Relaxed structures from a DFT study of an N dangling bond (backed by two Si and one Ga) near the interface of Si3N4 on the polar faces of GaN

They can include metastable forms and reference structures, such as a clean host or a free molecule. Learned potentials proposed many of the starting structures, and made any amorphous part.

A periodic cell (Ga75H20N146Si50, net moment 1 μB), relaxed in r2SCAN:
291
Lattice="11.4786 0 0 -0.4415 11.4701 0 -0.2932 -0.2245 23.9293" pbc="T T T"
H 7.244 10.296 0.022
N 10.16 1.233 0.443
N 0.033 6.63 0.545
N 9.182 4.405 0.686
N 1.685 0.433 0.837
N 6.992 1.966 0.793
N 3.838 2.715 0.838
N 0.762 3.567 0.836
N 6.131 4.981 0.765
N 2.166 8.857 0.831
N 10.538 9.635 0.782
N 4.301 11.094 0.778
N 3.057 5.777 0.863
N 8.303 7.356 0.928
N 5.264 8.079 0.894
N 7.416 10.403 1.01
Ga 8.737 2.499 1.253
Ga 10.133 7.84 1.35
Ga 9.231 10.973 1.316
Ga 6.529 0.274 1.447
Ga 0.402 1.679 1.36
Ga 5.692 3.171 1.411
Ga 10.95 4.874 1.421
Ga 4.75 6.263 1.417
Ga 1.784 7.03 1.368
Ga 0.84 10.184 1.387
Ga 3.37 0.902 1.456
Ga 2.583 4.087 1.467
Ga 7.845 5.561 1.463
Ga 3.916 9.34 1.492
Ga 6.997 8.615 1.561
N 0.354 1.741 3.336
N 8.793 2.504 3.268
N 10.965 4.832 3.34
N 10.104 7.846 3.311
N 9.218 10.937 3.295
N 6.53 0.197 3.399
N 3.471 0.948 3.405
N 5.652 3.26 3.369
N 2.568 4.002 3.408
N 7.872 5.549 3.382
N 4.812 6.316 3.386
N 1.691 7.089 3.353
N 3.907 9.364 3.41
N 0.813 10.123 3.36
N 7 8.612 3.464
Ga 1.678 0.449 3.99
Ga 10.089 1.236 3.992
Ga 7.01 1.995 3.962
Ga 3.899 2.733 4.03
Ga 0.801 3.508 4
Ga 9.208 4.266 3.984
Ga 6.099 5.029 4.023
Ga 3.022 5.806 3.987
Ga -0.055 6.602 4.019
Ga 8.349 7.335 4.02
Ga 2.119 8.862 4.023
Ga 10.528 9.647 3.976
Ga 7.454 10.427 4.008
Ga 5.226 8.083 4.06
Ga 4.342 11.157 4.057
N 7.004 1.985 5.932
N 9.211 4.272 5.934
N 10.523 9.646 5.934
N 1.683 0.454 5.961
N 10.088 1.221 5.953
N 3.899 2.741 5.98
N 0.806 3.509 5.954
N 6.11 5.03 5.965
N 3.018 5.803 5.952
N -0.07 6.582 5.965
N 8.34 7.343 5.959
N 5.223 8.093 5.994
N 2.126 8.873 5.971
N 7.45 10.413 5.957
N 4.34 11.157 5.999
Ga 6.557 0.206 6.603
Ga 3.442 0.961 6.623
Ga 0.373 1.729 6.625
Ga 8.76 2.489 6.59
Ga 5.671 3.24 6.596
Ga 2.573 4.021 6.603
Ga 10.975 4.787 6.592
Ga 7.881 5.551 6.566
Ga 4.78 6.298 6.604
Ga 1.708 7.084 6.598
Ga 10.099 7.879 6.607
Ga 7.001 8.625 6.581
Ga 3.89 9.37 6.615
Ga 0.801 10.148 6.624
Ga 9.211 10.91 6.614
N 8.755 2.492 8.54
N 5.663 3.233 8.549
N 10.987 4.79 8.543
N 7.874 5.563 8.503
N 1.715 7.084 8.542
N 6.992 8.626 8.523
N 6.544 0.191 8.56
N 3.44 0.962 8.577
N 0.382 1.726 8.594
N 2.573 4.014 8.564
N 4.783 6.284 8.554
N 10.105 7.906 8.555
N 3.887 9.354 8.554
N 0.807 10.142 8.592
N 9.209 10.908 8.568
Ga 9.199 4.295 9.13
Ga -0.061 6.601 9.141
Ga 8.33 7.353 9.123
Ga 5.232 8.082 9.143
Ga 10.08 1.219 9.211
Ga 6.992 1.971 9.195
Ga 3.894 2.741 9.214
Ga 0.824 3.51 9.238
Ga 6.126 5.013 9.161
Ga 3.009 5.795 9.201
Ga 2.127 8.859 9.224
Ga 7.444 10.398 9.206
Ga 4.318 11.139 9.181
Ga 1.697 0.437 9.28
Ga 10.533 9.687 9.305
N 9.193 4.339 11.049
N 8.34 7.373 11.038
N 10.063 1.239 11.137
N 6.138 4.979 11.118
N -0.064 6.634 11.061
N 5.239 8.04 11.081
N 4.273 11.091 11.113
N 6.989 1.954 11.162
N 3.894 2.744 11.178
N 0.825 3.528 11.24
N 3.003 5.79 11.163
N 2.14 8.827 11.184
N 7.426 10.392 11.159
N 1.702 0.418 11.252
N 10.537 9.748 11.327
Ga 6.479 0.147 11.741
Ga 8.776 2.554 11.709
Ga 10.949 4.867 11.654
Ga 7.874 5.621 11.718
Ga 4.8 6.249 11.702
Ga 10.086 7.907 11.731
Ga 6.999 8.594 11.697
Ga 3.927 9.284 11.746
Ga 0.339 1.702 11.848
Ga 5.67 3.205 11.767
Ga 1.667 7.05 11.814
Ga 3.469 0.94 11.87
Ga 2.603 4.028 11.885
Ga 0.904 10.097 12.003
Ga 9.106 11.022 11.992
H 3.622 1.095 13.438
H 0.234 1.559 13.391
N 6.046 -0.031 13.564
N 8.933 2.967 13.55
N 10.78 5.2 13.585
N 8.066 5.781 13.639
N 4.992 6.096 13.613
N 10.001 7.806 13.627
N 6.979 8.276 13.589
N 4.058 8.67 13.745
N 8.937 0.075 13.791
N 2.987 4.243 13.839
N 1.42 7.085 13.751
N 5.585 3.121 13.89
H -0.04 4.525 14
N 1.553 9.779 13.965
H 6.572 3.35 14.077
Si 9.132 4.572 14.092
H 4.268 9.616 14.109
Si 8.404 7.425 14.151
Si 5.496 7.617 14.197
Si -0.223 6.825 14.266
Si 4.625 4.636 14.386
H 0.456 2.672 14.45
Si 2.39 8.323 14.488
Si 5.666 1.302 14.602
Si 8.856 1.635 14.623
Si 7.005 11.157 14.556
N 0.537 3.42 15.149
N 7.274 1.357 15.293
Si 2.129 3.945 15.317
Si 0.882 10.575 15.255
N 1.51 0.793 15.483
N 10.68 10.601 15.7
N 9.196 4.345 15.761
N 4.653 0.491 15.907
N 10.09 1.829 15.875
N 3.317 2.777 15.865
N 5.705 7.638 15.906
N 8.474 7.858 15.857
N 6.589 10.171 15.899
N -0.383 6.792 16.019
N 4.735 4.827 16.106
Si -0.148 0.763 16.243
Si 3.007 1.162 16.245
Si 10.586 3.445 16.171
N 2.817 8.03 16.177
H 9.072 5.148 16.361
N 1.956 5.279 16.417
Si 7.047 8.599 16.431
Si 9.811 7.598 16.901
Si 4.391 7.931 16.901
N 1.321 10.04 16.908
Si 5.292 10.868 16.896
Si 4.563 3.346 16.998
H 6.438 2.059 17.057
Si 3.459 5.406 17.215
Si 0.483 5.756 17.165
Si -0.336 10.194 17.31
N 4.265 9.582 17.52
N 11.072 4.202 17.609
Si 2.53 9.169 17.61
N 5.709 2.357 17.717
H 6.817 6.045 17.834
N 2.583 1.367 17.9
N -0.134 0.319 18
N 10.33 8.91 17.956
N 9.404 6.441 18.091
N 4.084 6.7 18.108
N 7.093 8.768 18.148
N 6.864 0.118 18.167
H 1.902 0.688 18.223
N 3.497 3.994 18.186
H 8.762 2.129 18.611
N 0.608 6.741 18.6
Si 7.933 5.99 18.791
Si 2.669 2.724 18.937
Si 7.382 10.358 18.876
Si 10.063 3.881 19.049
N 9.643 2.2 19.116
Si 5.927 1.263 19.152
N 8.358 4.424 19.333
N 2.121 8.844 19.34
Si 10.369 0.682 19.412
Si 10.567 6.512 19.382
N 8.986 10.668 19.504
Si 10.119 9.294 19.65
Si 6.511 8.126 19.716
Si 4.288 6.28 19.836
N 4.985 -0.068 19.949
Si 1.612 7.264 19.947
N 1.301 3.025 19.962
N 3.822 2.297 20.107
N 10.928 4.971 20.076
N 5.43 4.896 20.161
N 7.503 6.858 20.246
N 2.575 5.855 20.269
N 9.903 7.77 20.33
N 4.904 7.925 20.277
N 6.647 9.755 20.316
N 6.406 2.469 20.365
Si 7.123 4.033 20.436
N 2.147 0.322 20.494
Si 1.123 4.65 20.614
N -0.018 9.886 20.604
Si 1.725 10.065 20.578
Si 3.78 0.737 20.79
Si 4.902 3.362 20.755
Si 4.788 9.737 20.805
N 10.991 0.935 21.133
Si 1.132 1.593 21.053
H -0.379 10.699 21.12
Si 8.694 7.37 21.476
H 0.176 8.23 21.527
N 0.712 7.363 21.566
N 3.142 9.881 21.673
Si 7.264 10.094 21.917
N 8.366 0.284 22.147
N 7.365 4.299 22.174
N 0.776 4.827 22.323
N 8.202 8.743 22.325
N 4.519 3.634 22.411
N 9.548 6.023 22.365
N 5.534 10.15 22.404
H 7.569 0.819 22.512
N 4.08 0.94 22.467
Si 9.806 1.257 22.5
N 1.677 2.299 22.535
N 10.123 3.032 22.52
H 5.495 6.116 22.562
Si -0.16 6.235 22.654
Si 8.97 4.394 22.84
Si 5.788 4.719 22.946
Si 3.429 2.404 23.047
Si 0.382 3.349 23.044
Si 4.053 10.829 22.958
H 1.93 8.63 23.738
H 10.173 9.395 23.69
H 7.954 7.285 23.847
H 5.01 7.908 23.803

A periodic cell (Ga75H20N146Si50, charge -1), relaxed in HSE06:
291
Lattice="11.4786 0 0 -0.4415 11.4701 0 -0.2932 -0.2245 23.9293" pbc="T T T"
H 7.246 10.301 0.02
N 10.162 1.232 0.444
N 0.03 6.629 0.538
N 9.184 4.405 0.682
N 6.995 1.965 0.814
N 3.84 2.714 0.833
N 0.763 3.567 0.831
N 6.133 4.982 0.758
N 2.166 8.858 0.836
N 10.538 9.636 0.789
N 4.305 11.087 0.772
N 1.686 0.432 0.859
N 3.056 5.778 0.883
N 8.306 7.358 0.926
N 5.265 8.079 0.898
N 7.418 10.402 1.007
Ga 8.741 2.5 1.251
Ga 9.231 10.973 1.318
Ga 6.529 0.27 1.448
Ga 3.377 0.902 1.45
Ga 0.403 1.682 1.36
Ga 5.691 3.174 1.406
Ga 10.951 4.875 1.412
Ga 4.754 6.261 1.416
Ga 1.779 7.03 1.367
Ga 10.135 7.84 1.351
Ga 0.84 10.183 1.395
Ga 2.583 4.083 1.463
Ga 7.846 5.562 1.455
Ga 3.917 9.339 1.493
Ga 7 8.616 1.562
N 0.353 1.744 3.336
N 8.797 2.506 3.269
N 10.966 4.834 3.334
N 10.104 7.847 3.312
N 9.218 10.939 3.297
N 6.532 0.196 3.4
N 3.475 0.948 3.401
N 5.653 3.262 3.366
N 2.568 4.001 3.406
N 7.874 5.551 3.376
N 4.815 6.318 3.385
N 1.689 7.091 3.352
N 3.908 9.365 3.411
N 0.812 10.123 3.365
N 7.002 8.613 3.464
Ga 1.681 0.453 3.988
Ga 10.09 1.238 3.995
Ga 7.011 1.997 3.958
Ga 3.9 2.734 4.029
Ga 0.801 3.511 3.999
Ga 9.21 4.269 3.983
Ga 6.102 5.03 4.022
Ga 3.023 5.807 3.982
Ga -0.054 6.602 4.02
Ga 8.35 7.335 4.021
Ga 2.12 8.862 4.026
Ga 10.528 9.648 3.981
Ga 7.455 10.428 4.011
Ga 5.228 8.084 4.061
Ga 4.343 11.158 4.059
N 7.005 1.987 5.927
N 9.212 4.276 5.932
N 3.019 5.806 5.945
N 10.524 9.648 5.936
N 1.684 0.458 5.958
N 10.089 1.224 5.953
N 3.9 2.743 5.976
N 0.806 3.513 5.951
N 6.113 5.033 5.961
N -0.07 6.585 5.963
N 8.341 7.345 5.959
N 5.225 8.096 5.992
N 2.127 8.876 5.971
N 7.452 10.415 5.958
N 4.341 11.159 5.998
Ga 6.559 0.209 6.606
Ga 3.443 0.965 6.625
Ga 0.375 1.732 6.627
Ga 8.76 2.492 6.592
Ga 5.672 3.243 6.597
Ga 2.574 4.024 6.603
Ga 10.976 4.79 6.595
Ga 7.882 5.554 6.57
Ga 4.782 6.3 6.605
Ga 1.709 7.086 6.599
Ga 10.1 7.881 6.612
Ga 7.002 8.627 6.586
Ga 3.892 9.372 6.619
Ga 0.803 10.151 6.627
Ga 9.212 10.912 6.62
N 8.754 2.497 8.538
N 5.665 3.237 8.543
N 10.988 4.794 8.541
N 7.876 5.566 8.502
N 4.786 6.289 8.548
N 1.714 7.089 8.537
N 6.994 8.63 8.524
N 6.546 0.196 8.56
N 3.443 0.966 8.573
N 0.383 1.73 8.591
N 2.575 4.02 8.556
N 10.105 7.91 8.556
N 3.888 9.357 8.553
N 0.807 10.146 8.591
N 9.209 10.91 8.57
Ga 9.201 4.299 9.136
Ga -0.06 6.604 9.147
Ga 8.331 7.356 9.13
Ga 5.232 8.084 9.149
Ga 10.08 1.224 9.213
Ga 6.99 1.977 9.202
Ga 3.894 2.749 9.222
Ga 0.829 3.515 9.244
Ga 6.126 5.016 9.166
Ga 3.01 5.8 9.206
Ga 2.128 8.863 9.229
Ga 7.443 10.402 9.215
Ga 4.319 11.143 9.187
Ga 1.7 0.441 9.281
Ga 10.534 9.691 9.315
N 8.34 7.376 11.04
N 10.061 1.243 11.135
N 9.195 4.342 11.052
N 6.139 4.981 11.113
N 3.003 5.803 11.148
N -0.063 6.637 11.062
N 5.242 8.043 11.081
N 4.276 11.094 11.114
N 1.704 0.422 11.244
N 6.988 1.961 11.162
N 3.892 2.755 11.169
N 0.827 3.534 11.231
N 2.141 8.834 11.183
N 7.423 10.395 11.164
N 10.538 9.753 11.332
Ga 8.775 2.557 11.714
Ga 10.955 4.868 11.66
Ga 7.872 5.621 11.725
Ga 4.796 6.248 11.713
Ga 10.088 7.908 11.739
Ga 6.998 8.594 11.708
Ga 6.477 0.157 11.754
Ga 0.344 1.71 11.839
Ga 5.662 3.209 11.786
Ga 1.671 7.053 11.822
Ga 3.929 9.286 11.754
Ga 3.471 0.955 11.867
Ga 2.602 4.048 11.925
Ga 0.912 10.105 12.013
Ga 9.1 11.03 12
H 3.62 1.098 13.438
H 0.237 1.534 13.383
N 6.031 -0.012 13.572
N 8.945 2.968 13.551
N 10.799 5.197 13.59
N 8.086 5.777 13.636
N 5.013 6.086 13.607
N 10 7.804 13.631
N 6.982 8.267 13.594
N 1.404 7.127 13.744
N 4.062 8.668 13.743
N 8.918 0.087 13.793
N 2.947 4.271 13.802
N 5.567 3.12 13.877
H -0.02 4.527 14.014
N 1.57 9.809 13.967
H 6.54 3.365 14.095
Si 9.152 4.573 14.089
H 4.279 9.607 14.113
Si 8.405 7.416 14.152
Si 5.498 7.595 14.194
Si -0.217 6.83 14.265
Si 4.551 4.631 14.36
H 0.457 2.649 14.465
Si 2.388 8.337 14.482
Si 5.634 1.319 14.617
Si 8.848 1.644 14.632
Si 6.985 11.181 14.564
N 0.552 3.397 15.154
N 7.261 1.369 15.296
Si 2.172 3.901 15.272
Si 0.895 10.588 15.263
N 1.508 0.798 15.507
N 10.69 10.601 15.701
N 9.216 4.341 15.754
N 4.652 0.467 15.924
N 10.09 1.824 15.879
N 3.359 2.734 15.854
N 5.705 7.636 15.904
N 8.474 7.853 15.859
N 6.591 10.176 15.899
N -0.384 6.784 16.017
N 4.699 4.821 16.092
Si -0.14 0.764 16.248
Si 10.605 3.437 16.162
N 2.816 8.035 16.173
Si 3.006 1.17 16.28
H 9.096 5.138 16.36
N 1.948 5.245 16.407
Si 7.044 8.601 16.419
Si 9.814 7.59 16.895
Si 4.39 7.92 16.896
N 1.324 10.041 16.914
Si 5.287 10.86 16.895
Si 4.529 3.329 16.983
H 6.41 2.044 17.053
Si 3.444 5.386 17.203
Si 0.488 5.736 17.151
Si -0.333 10.192 17.308
N 4.269 9.565 17.527
N 11.065 4.198 17.609
Si 2.537 9.161 17.6
N 5.692 2.351 17.718
H 6.812 6.051 17.84
N 2.581 1.354 17.93
N -0.146 0.309 18.002
N 10.333 8.903 17.951
N 9.406 6.435 18.088
N 4.067 6.69 18.1
N 7.094 8.767 18.143
N 6.855 0.113 18.17
N 3.502 3.998 18.209
H 1.997 0.629 18.319
H 8.768 2.13 18.619
N 0.61 6.73 18.591
Si 7.935 5.991 18.789
Si 2.671 2.725 18.937
Si 7.376 10.356 18.869
Si 10.064 3.882 19.043
Si 5.916 1.269 19.139
N 9.646 2.201 19.125
N 8.358 4.426 19.335
N 2.12 8.837 19.337
Si 10.369 0.677 19.409
Si 10.57 6.509 19.372
N 8.982 10.663 19.505
Si 10.118 9.291 19.637
Si 6.507 8.123 19.702
Si 4.28 6.273 19.817
Si 1.609 7.258 19.932
N 4.985 -0.067 19.951
N 1.299 3.026 19.968
N 3.805 2.295 20.131
N 10.928 4.971 20.076
N 5.431 4.9 20.18
N 7.502 6.858 20.242
N 2.57 5.855 20.274
N 9.903 7.768 20.322
N 4.902 7.921 20.264
N 6.644 9.749 20.309
N 6.396 2.476 20.358
Si 7.112 4.041 20.429
N 2.144 0.313 20.509
Si 1.124 4.654 20.607
N -0.018 9.882 20.594
Si 1.726 10.057 20.572
Si 3.778 0.73 20.794
Si 4.898 3.359 20.752
Si 4.79 9.738 20.792
Si 1.135 1.596 21.049
N 10.994 0.932 21.137
H -0.374 10.697 21.105
Si 8.692 7.368 21.463
H 0.157 8.216 21.498
N 0.701 7.356 21.551
N 3.149 9.882 21.666
Si 7.268 10.085 21.906
N 8.376 0.271 22.153
N 7.367 4.295 22.17
N 0.773 4.825 22.319
N 8.199 8.734 22.322
N 4.523 3.627 22.413
N 9.544 6.021 22.361
N 5.538 10.145 22.396
H 7.574 0.812 22.491
N 4.078 0.933 22.473
Si 9.812 1.252 22.498
N 1.677 2.298 22.537
N 10.123 3.027 22.525
H 5.494 6.113 22.562
Si -0.168 6.23 22.638
Si 8.971 4.391 22.834
Si 5.79 4.715 22.934
Si 4.059 10.823 22.948
Si 3.43 2.401 23.039
Si 0.381 3.348 23.038
H 1.927 8.635 23.745
H 10.175 9.395 23.7
H 7.964 7.295 23.847
H 5.013 7.909 23.81

A periodic cell (Ga75H20N146Si50, net moment 1 μB), relaxed in HSE06:
291
Lattice="11.4786 0 0 -0.4415 11.4701 0 -0.2932 -0.2245 23.9293" pbc="T T T"
H 7.248 10.299 0.024
N 10.162 1.23 0.445
N 0.031 6.629 0.538
N 9.184 4.404 0.683
N 6.995 1.964 0.816
N 3.84 2.713 0.836
N 0.763 3.566 0.833
N 6.132 4.979 0.76
N 2.168 8.857 0.838
N 10.54 9.636 0.791
N 4.305 11.087 0.777
N 1.687 0.432 0.861
N 3.057 5.776 0.884
N 8.307 7.357 0.929
N 5.267 8.078 0.901
N 7.419 10.401 1.012
Ga 8.741 2.499 1.253
Ga 9.233 10.972 1.32
Ga 0.404 1.681 1.36
Ga 5.692 3.172 1.409
Ga 10.953 4.874 1.413
Ga 4.755 6.261 1.417
Ga 1.781 7.029 1.367
Ga 10.136 7.839 1.351
Ga 0.842 10.182 1.396
Ga 6.531 0.269 1.45
Ga 3.377 0.901 1.455
Ga 2.583 4.082 1.466
Ga 7.846 5.561 1.456
Ga 3.918 9.338 1.496
Ga 7.001 8.614 1.564
N 0.357 1.742 3.339
N 8.8 2.505 3.271
N 10.969 4.832 3.336
N 10.108 7.846 3.314
N 9.222 10.938 3.301
N 6.535 0.194 3.404
N 3.478 0.947 3.406
N 5.656 3.261 3.37
N 2.571 4 3.409
N 7.877 5.549 3.378
N 4.818 6.316 3.388
N 1.693 7.09 3.354
N 3.912 9.364 3.415
N 0.817 10.122 3.368
N 7.005 8.612 3.467
Ga 1.685 0.452 3.986
Ga 10.094 1.237 3.993
Ga 7.015 1.995 3.957
Ga 3.903 2.733 4.029
Ga 0.804 3.51 3.998
Ga 9.213 4.268 3.981
Ga 6.105 5.029 4.021
Ga 3.026 5.806 3.98
Ga -0.05 6.601 4.017
Ga 8.354 7.333 4.018
Ga 2.124 8.861 4.024
Ga 10.532 9.646 3.979
Ga 7.459 10.427 4.01
Ga 5.232 8.083 4.06
Ga 4.347 11.157 4.059
N 7.011 1.986 5.931
N 9.218 4.275 5.933
N 3.025 5.804 5.947
N 10.531 9.646 5.938
N 1.691 0.457 5.962
N 10.096 1.223 5.957
N 3.905 2.741 5.98
N 0.812 3.51 5.954
N 6.119 5.032 5.963
N -0.063 6.582 5.964
N 8.346 7.343 5.959
N 5.23 8.095 5.994
N 2.134 8.874 5.973
N 7.458 10.413 5.961
N 4.347 11.158 6.002
Ga 6.564 0.208 6.6
Ga 3.45 0.964 6.623
Ga 0.383 1.731 6.624
Ga 8.767 2.492 6.585
Ga 5.677 3.243 6.591
Ga 2.58 4.023 6.599
Ga 10.982 4.788 6.591
Ga 7.887 5.552 6.565
Ga 4.787 6.298 6.6
Ga 1.715 7.084 6.594
Ga 10.106 7.877 6.603
Ga 7.008 8.624 6.578
Ga 3.898 9.37 6.615
Ga 0.812 10.151 6.621
Ga 9.22 10.911 6.612
N 8.764 2.497 8.538
N 5.671 3.236 8.543
N 10.996 4.79 8.543
N 7.884 5.565 8.502
N 4.792 6.288 8.547
N 1.721 7.087 8.536
N 7.001 8.627 8.523
N 6.554 0.193 8.563
N 3.452 0.964 8.58
N 0.394 1.727 8.597
N 2.582 4.018 8.558
N 10.113 7.904 8.552
N 3.897 9.355 8.555
N 0.821 10.148 8.592
N 9.22 10.909 8.572
Ga 9.209 4.3 9.128
Ga -0.05 6.6 9.139
Ga 8.338 7.354 9.123
Ga 5.239 8.08 9.142
Ga 10.091 1.227 9.197
Ga 6.998 1.979 9.186
Ga 3.902 2.75 9.215
Ga 0.838 3.515 9.239
Ga 6.132 5.016 9.157
Ga 3.018 5.8 9.2
Ga 2.137 8.858 9.222
Ga 7.452 10.396 9.191
Ga 4.326 11.139 9.18
Ga 1.712 0.441 9.283
Ga 10.551 9.679 9.285
N 8.348 7.376 11.037
N 10.069 1.243 11.136
N 9.203 4.34 11.052
N 6.146 4.982 11.109
N 3.01 5.803 11.146
N -0.056 6.634 11.059
N 5.252 8.043 11.08
N 4.293 11.087 11.12
N 6.997 1.961 11.153
N 3.901 2.756 11.172
N 0.834 3.53 11.235
N 2.15 8.831 11.179
N 7.443 10.391 11.161
N 1.726 0.426 11.265
N 10.562 9.739 11.318
Ga 6.494 0.155 11.71
Ga 8.778 2.564 11.698
Ga 10.964 4.867 11.652
Ga 7.877 5.622 11.716
Ga 4.803 6.247 11.708
Ga 10.095 7.895 11.735
Ga 7.004 8.585 11.708
Ga 3.935 9.275 11.748
Ga 0.359 1.714 11.845
Ga 5.672 3.215 11.773
Ga 1.677 7.05 11.817
Ga 3.5 0.96 11.858
Ga 2.609 4.053 11.922
Ga 9.147 10.997 11.881
Ga 0.933 10.102 12.01
H 3.781 1.104 13.443
H 0.212 1.527 13.389
N 8.92 2.97 13.549
N 6.145 0.031 13.556
N 10.796 5.196 13.585
N 8.082 5.781 13.631
N 5.018 6.091 13.605
N 9.995 7.81 13.63
N 6.98 8.278 13.599
N 1.397 7.125 13.74
N 4.056 8.671 13.744
N 8.949 0.079 13.845
N 2.954 4.273 13.8
N 5.585 3.129 13.877
H -0.02 4.531 14.009
N 1.563 9.808 13.958
H 6.555 3.39 14.088
Si 9.153 4.584 14.079
H 4.256 9.6 14.14
Si 8.4 7.419 14.152
Si 5.495 7.601 14.196
Si -0.222 6.832 14.265
Si 4.554 4.641 14.362
H 0.456 2.653 14.463
Si 2.377 8.333 14.481
Si 5.618 1.352 14.6
Si 8.827 1.74 14.713
Si 6.971 11.18 14.66
N 0.557 3.399 15.154
Si 0.875 10.587 15.246
N 7.262 1.379 15.329
Si 2.178 3.907 15.27
N 1.51 0.795 15.5
N 9.211 4.33 15.744
N 10.654 10.638 15.668
N 3.366 2.731 15.843
N 4.66 0.459 15.897
N 10.097 1.843 15.895
N 5.687 7.642 15.907
N 8.463 7.843 15.861
N 6.587 10.163 15.939
N -0.392 6.78 16.014
N 4.699 4.821 16.093
Si 10.618 3.461 16.168
N 2.8 8.037 16.17
Si -0.124 0.787 16.258
Si 3.01 1.169 16.271
H 9.049 5.112 16.362
N 1.948 5.249 16.403
Si 7.035 8.573 16.444
Si 9.804 7.575 16.898
Si 4.37 7.924 16.902
N 1.275 10.018 16.887
Si 5.266 10.861 16.926
Si 4.526 3.329 16.984
H 6.411 2.043 17.072
Si 3.442 5.385 17.207
Si 0.491 5.745 17.154
Si -0.379 10.194 17.288
N 4.236 9.574 17.521
N 11.069 4.208 17.612
Si 2.5 9.16 17.592
N 5.678 2.341 17.72
H 6.809 6.046 17.846
N 2.583 1.345 17.919
N 10.298 8.906 17.936
N -0.158 0.31 17.99
N 9.4 6.424 18.091
N 4.06 6.692 18.101
N 6.838 0.111 18.178
N 3.493 3.993 18.202
N 7.079 8.759 18.156
H 2.019 0.612 18.32
N 0.602 6.742 18.586
H 8.734 2.142 18.684
Si 7.929 5.987 18.8
Si 2.673 2.716 18.937
Si 7.364 10.353 18.879
Si 10.062 3.885 19.049
N 9.649 2.205 19.119
Si 5.894 1.271 19.155
N 8.356 4.422 19.34
N 2.107 8.841 19.329
Si 10.363 0.679 19.413
Si 10.568 6.508 19.376
N 8.974 10.667 19.497
Si 10.107 9.292 19.635
Si 6.501 8.117 19.721
Si 4.274 6.271 19.822
Si 1.602 7.26 19.934
N 4.977 -0.079 19.955
N 1.306 3.023 19.968
N 3.825 2.278 20.111
N 10.932 4.972 20.075
N 5.425 4.896 20.176
N 2.563 5.855 20.268
N 7.497 6.852 20.25
N 9.895 7.769 20.317
N 4.893 7.918 20.27
N 6.638 9.745 20.318
N 6.399 2.474 20.363
Si 7.11 4.04 20.438
N 2.138 0.314 20.502
Si 1.127 4.652 20.61
N -0.028 9.885 20.584
Si 1.717 10.058 20.571
Si 3.772 0.72 20.8
Si 4.896 3.356 20.754
Si 4.782 9.732 20.801
N 10.989 0.93 21.134
Si 1.13 1.595 21.052
H -0.385 10.698 21.098
N 0.695 7.356 21.545
Si 8.692 7.366 21.469
H 0.149 8.215 21.495
N 3.139 9.882 21.666
Si 7.262 10.084 21.915
N 8.371 0.271 22.154
N 7.363 4.296 22.174
N 0.773 4.824 22.32
N 8.198 8.734 22.323
N 4.516 3.624 22.411
N 9.545 6.02 22.36
N 5.53 10.14 22.4
H 7.569 0.813 22.492
N 4.072 0.931 22.475
Si 9.808 1.251 22.503
N 1.675 2.296 22.537
N 10.121 3.026 22.524
H 5.485 6.109 22.561
Si -0.168 6.229 22.641
Si 8.97 4.39 22.837
Si 5.785 4.713 22.938
Si 3.426 2.398 23.045
Si 0.379 3.347 23.041
Si 4.053 10.822 22.956
H 1.93 8.635 23.748
H 10.179 9.396 23.702
H 7.963 7.293 23.85
H 5.015 7.908 23.813
